Relaxed structures from a DFT study of a Ge dangling bond (backed by three Ge) near the interface of GeO2 on Ge(001) (model 2)

They can include metastable forms and reference structures, such as a clean host or a free molecule. Learned potentials proposed many of the starting structures, and made any amorphous part.

A reaction's end (Ge124H5O64, net moment 1 μB), relaxed in HSE06:
193
Lattice="11.3532 0 0 0 11.3532 0 -0.3471 0.6245 28.2975" pbc="T T T"
Ge 7.672 1.68 0.07
O 11.172 2.567 0.095
Ge 4.579 4.318 0.122
O 6.148 8.131 0.142
O 0.664 8.362 0.193
O 3.926 9.787 0.4
O 9.864 10.158 0.895
O 9.592 4.581 1.026
Ge 2.917 5.716 1.416
Ge 5.187 8.961 1.357
Ge 5.885 2.806 1.528
Ge 11.078 9.012 1.545
Ge 8.406 5.743 1.647
Ge 8.705 11.347 1.582
Ge 2.246 0.769 1.794
Ge 0.401 2.464 1.77
Ge 6.904 10.166 2.793
Ge 1.384 4.437 2.853
Ge 4.112 7.29 2.864
Ge 9.807 7.333 2.865
Ge 4.206 1.66 2.962
Ge 1.284 10.228 3.015
Ge 9.906 1.529 3.091
Ge 6.973 4.391 3.062
Ge 11.258 5.869 4.242
Ge 5.578 0.183 4.342
Ge 2.708 8.701 4.315
Ge 8.315 8.707 4.263
Ge 8.45 3.001 4.41
Ge 2.812 3.123 4.372
Ge 5.546 5.915 4.354
Ge 11.243 0.137 4.555
Ge 1.284 7.277 5.735
Ge 4.162 10.099 5.749
Ge 1.384 1.645 5.783
Ge 6.988 1.593 5.789
Ge 4.159 4.514 5.825
Ge 9.889 4.454 5.752
Ge 7.001 7.292 5.768
Ge 9.733 10.063 5.798
Ge 2.765 0.19 7.175
Ge 8.386 0.171 7.216
Ge -0.057 3.041 7.193
Ge 5.58 3.047 7.187
Ge 2.705 5.898 7.207
Ge 8.437 5.858 7.156
Ge 5.576 8.698 7.188
Ge 11.198 8.663 7.175
Ge 1.292 10.126 8.549
Ge 4.161 1.618 8.606
Ge 9.848 1.602 8.588
Ge 1.322 4.452 8.644
Ge 7.011 4.457 8.593
Ge 9.826 7.244 8.628
Ge 4.157 7.288 8.613
Ge 6.978 10.12 8.634
Ge 2.746 3.022 10.05
Ge 8.429 3.031 9.99
Ge 5.575 5.849 10.03
Ge 2.716 8.725 9.966
Ge 8.391 8.664 10.021
Ge -0.089 11.538 10.018
Ge 5.575 11.57 10.023
Ge -0.108 5.845 10.059
Ge 6.993 1.658 11.424
Ge 1.35 7.293 11.407
Ge 4.128 10.139 11.377
Ge 9.836 10.079 11.403
Ge 1.323 1.604 11.475
Ge 4.174 4.429 11.486
Ge 9.815 4.413 11.46
Ge 6.966 7.272 11.476
Ge 8.375 11.507 12.742
Ge -0.078 8.667 12.823
Ge 5.484 8.717 12.817
Ge -0.11 3.022 12.895
Ge 5.602 3.034 12.941
Ge 8.389 5.823 12.878
Ge 2.761 5.903 12.855
Ge 2.79 11.536 12.856
Ge 9.773 1.505 14.182
Ge 9.905 7.197 14.235
Ge 1.388 10.057 14.213
Ge 6.914 10.162 14.163
Ge 4.22 1.537 14.341
Ge 1.331 4.515 14.262
Ge 4.122 7.331 14.347
Ge 6.991 4.472 14.418
Ge 8.262 8.568 15.372
Ge -0.034 11.505 15.499
Ge 8.392 2.892 15.635
Ge 2.798 3.088 15.561
Ge -0.109 5.838 15.799
Ge 5.858 6.288 15.771
Ge 2.667 8.68 15.811
Ge 5.625 11.441 15.827
O 7.14 7.438 16.127
H 3.643 3.949 16.511
Ge 1.207 1.772 16.789
O 8.822 9.434 16.788
Ge 10.104 3.979 16.952
Ge 7.053 1.582 17.183
Ge 10.379 10.097 17.23
Ge 1.036 7.454 17.292
Ge 4.042 10.105 17.253
O 5.262 6.205 17.447
O 0.052 2.914 17.523
O -0.027 8.749 17.868
O 5.919 2.701 18.029
Ge 2.601 0.528 18.36
O 9.21 4.262 18.448
O 4.579 8.909 18.479
O 9.986 11.248 18.489
O 1.626 6.614 18.744
Ge 5.301 7.346 18.785
Ge 8.358 0.442 18.911
O 7.337 10.357 18.989
O 3.381 1.943 19.122
Ge 5.02 2.374 19.488
O 1.609 10.97 19.493
O 6.787 7.725 19.638
O 4.413 6.389 19.96
Ge 9.818 4.242 20.074
O 5.721 0.944 20.205
H 8.523 1.172 20.237
O 10.737 5.718 20.275
Ge 1.126 5.893 20.262
Ge 7.278 9.255 20.316
O 10.794 2.847 20.469
O 1.815 4.283 20.522
O 5.147 3.641 20.652
O 8.398 4.015 21.041
O 8.836 9.056 21.038
Ge 1.073 11.241 21.125
Ge 5.016 5.288 21.167
Ge 0.914 3.035 21.385
O 10.727 11.037 21.371
O 1.658 1.482 21.543
O 1.546 6.878 21.638
O 6.34 9.987 21.619
Ge 5.7 11.593 21.792
O 6.497 5.815 21.907
O 1.764 9.944 22.037
O 3.957 8.282 22.309
Ge 9.734 9.927 22.262
Ge 7.858 4.882 22.442
O 3.836 5.376 22.443
O 4.123 11.306 22.45
Ge 2.961 6.859 22.652
O 6.435 1.397 22.837
Ge 3.306 9.827 22.796
O 9.213 5.86 22.917
O 0.512 3.568 22.989
O 10.38 8.582 23.149
O 8.811 10.973 23.32
O 7.437 3.855 23.774
Ge 9.357 7.335 23.82
O 7.702 7.898 23.988
Ge 6.7 2.363 24.25
O 0.64 11.053 24.275
O 2.63 6.977 24.364
H 1.387 10.455 24.439
O 3.034 9.756 24.541
Ge 0.93 3.268 24.648
O 2.586 2.722 24.763
Ge 8.466 11.223 25.01
O 5.352 2.818 25.245
O 7.819 1.48 25.253
O 10.235 7.066 25.28
Ge 3.371 8.22 25.35
O 0.715 4.817 25.372
O 5.116 8.115 25.352
Ge 6.826 8.456 25.389
O -0.092 2.119 25.47
O 7.171 10.164 25.526
Ge 0.113 11.76 25.766
Ge 3.797 2.752 26.007
O 9.85 11.135 26.073
Ge 10.805 5.697 26.165
O 9.418 4.707 26.546
O 7.519 7.568 26.716
O 2.537 8.189 26.863
O 3.779 1.306 26.997
O 3.479 4.128 27.036
O 1.238 11.347 27.039
H 6.261 11.043 27.516
O 0.212 6.373 27.567
H 5.739 11.573 27.565
O 5.366 6.061 27.661
Ge 1.342 7.62 28.046
Ge 2.641 11.784 28.022
Ge 9.224 3.912 28.098
Ge 6.6 7.214 28.16

A reaction's end (Ge124H5O64, net moment 1 μB), relaxed in HSE06:
193
Lattice="11.3532 0 0 0 11.3532 0 -0.3471 0.6245 28.2975" pbc="T T T"
O 11.125 2.547 0.103
Ge 4.577 4.347 0.122
Ge 7.662 1.642 0.239
O 6.167 8.302 0.162
O 0.662 8.358 0.178
O 9.895 10.155 0.912
O 9.509 4.543 1.033
Ge 4.835 9.028 1.048
Ge 2.903 5.705 1.44
Ge 5.886 2.841 1.55
Ge 11.104 9.005 1.552
H 5.335 10.39 1.599
Ge 2.306 0.717 1.728
Ge 0.438 2.424 1.75
Ge 8.399 5.777 1.664
Ge 8.752 11.312 1.681
Ge 4.133 7.36 2.797
Ge 4.263 1.595 2.94
Ge 1.435 4.373 2.872
Ge 9.892 7.293 2.887
Ge 1.321 10.223 3.012
Ge 9.977 1.51 3.131
Ge 6.997 4.401 3.074
Ge 7.164 10.081 3.072
Ge -0.025 5.825 4.257
Ge 5.593 5.968 4.319
Ge 2.748 8.707 4.316
Ge 5.65 0.151 4.372
Ge 8.499 3.005 4.411
Ge 2.887 3.07 4.373
Ge 8.547 8.642 4.439
Ge -0.03 0.143 4.583
Ge 1.348 7.262 5.741
Ge 1.457 1.636 5.813
Ge 7.047 1.596 5.801
Ge 9.936 4.441 5.769
Ge 4.217 4.529 5.793
Ge 7.064 7.271 5.801
Ge 4.209 10.087 5.766
Ge 9.888 10.071 5.909
Ge 2.828 0.18 7.203
Ge 8.447 0.171 7.235
Ge -0.004 3.031 7.204
Ge 5.639 3.068 7.182
Ge 8.484 5.833 7.186
Ge 2.765 5.884 7.207
Ge -0.033 8.646 7.245
Ge 5.632 8.691 7.2
Ge 4.22 1.632 8.605
Ge 9.904 1.6 8.608
Ge 7.065 4.444 8.623
Ge 1.371 4.451 8.648
Ge 9.88 7.238 8.639
Ge 4.213 7.276 8.62
Ge 1.384 10.12 8.605
Ge 7.028 10.119 8.641
Ge 5.626 0.225 10.023
Ge 8.481 3.019 10.012
Ge 5.624 5.844 10.044
Ge 2.796 8.712 10.001
Ge 8.441 8.663 10.025
Ge -0.037 11.532 10.036
Ge 2.792 3.022 10.052
Ge -0.059 5.839 10.069
Ge 7.035 1.652 11.436
Ge 1.396 7.289 11.414
Ge 4.191 10.147 11.395
Ge 9.877 10.078 11.411
Ge 1.369 1.608 11.483
Ge 4.213 4.429 11.492
Ge 9.863 4.413 11.471
Ge 7.014 7.276 11.478
Ge -0.038 8.664 12.822
Ge 5.545 8.725 12.827
Ge 8.41 11.501 12.752
Ge -0.066 3.024 12.905
Ge 5.636 3.031 12.941
Ge 8.428 5.823 12.877
Ge 2.8 5.901 12.862
Ge 2.83 11.538 12.86
Ge 9.798 1.513 14.179
Ge 9.938 7.201 14.23
Ge 1.415 10.064 14.207
Ge 6.958 10.165 14.19
Ge 4.252 1.542 14.346
Ge 1.368 4.52 14.273
Ge 4.159 7.345 14.335
Ge 7.019 4.475 14.409
Ge 8.303 8.562 15.389
Ge -0.025 11.5 15.491
Ge 8.411 2.898 15.629
Ge 2.824 3.085 15.571
Ge -0.085 5.846 15.793
Ge 5.883 6.29 15.755
Ge 2.701 8.693 15.796
Ge 5.645 11.445 15.835
O 7.177 7.421 16.121
H 3.664 3.936 16.534
Ge 1.21 1.771 16.772
O 8.87 9.378 16.831
Ge 10.119 3.991 16.942
Ge 7.074 1.588 17.178
Ge 10.409 10.097 17.24
Ge 1.07 7.469 17.265
Ge 4.046 10.127 17.258
O 5.269 6.211 17.422
O 0.062 2.919 17.506
O 0.047 8.781 17.874
O 5.932 2.688 18.034
Ge 2.585 0.547 18.358
O 9.22 4.265 18.438
O 4.579 8.919 18.47
O 10.007 11.252 18.494
O 1.662 6.605 18.698
Ge 5.305 7.355 18.757
Ge 8.379 0.451 18.903
O 7.342 10.379 18.972
O 3.34 2.01 19.06
Ge 4.989 2.367 19.466
O 1.6 11.022 19.517
O 6.797 7.736 19.594
O 4.409 6.398 19.925
Ge 9.841 4.251 20.06
O 5.55 0.867 20.163
H 8.512 1.179 20.236
O 10.765 5.726 20.242
Ge 1.154 5.899 20.217
Ge 7.273 9.263 20.288
O 10.822 2.856 20.446
O 1.846 4.291 20.472
O 5.168 3.634 20.623
O 8.439 4.02 21.048
O 8.83 9.057 21.016
Ge 5.026 5.287 21.116
Ge 1.065 11.271 21.152
Ge 0.936 3.072 21.365
O 10.718 11.041 21.385
O 1.648 1.51 21.597
O 1.578 6.902 21.575
O 6.313 9.981 21.581
O 6.514 5.849 21.811
Ge 5.658 11.579 21.774
O 1.783 9.972 22.036
O 3.958 8.296 22.344
Ge 9.701 9.934 22.255
Ge 7.849 4.918 22.408
O 3.857 5.371 22.399
Ge 2.974 6.849 22.611
O 4.174 11.281 22.627
O 6.423 1.487 22.675
O 0.544 3.715 22.933
O 9.183 5.904 22.922
Ge 3.283 9.821 22.865
O 10.321 8.609 23.194
O 8.708 10.968 23.259
O 7.355 3.918 23.733
Ge 9.29 7.363 23.855
O 7.632 7.918 24.012
Ge 6.616 2.405 24.135
O 0.535 11.063 24.211
O 2.604 6.899 24.311
H 1.219 10.408 24.422
Ge 0.832 3.335 24.603
O 2.905 9.682 24.587
O 2.458 2.742 24.793
Ge 8.328 11.243 24.938
O 7.72 1.512 25.135
O 5.231 2.821 25.089
O -0.284 2.164 25.257
O 10.131 7.071 25.333
Ge 3.292 8.132 25.344
O 0.611 4.84 25.413
O 5.04 8.089 25.376
Ge 6.737 8.491 25.398
O 7.014 10.218 25.475
Ge -0.052 11.832 25.65
Ge 3.737 2.769 25.962
O 9.712 11.17 25.999
Ge 10.687 5.692 26.211
O 9.313 4.67 26.57
O 7.467 7.66 26.744
O 2.45 7.906 26.825
O 3.713 1.303 26.92
O 3.532 4.157 27.008
O 1.013 11.538 26.99
H 6.68 1.773 27.247
O 0.055 6.345 27.648
O 5.327 6.18 27.75
Ge 2.519 11.755 27.861
Ge 9.164 3.868 28.123
Ge 1.259 7.546 28.071
Ge 6.57 7.343 28.209
O 3.255 10.166 28.164
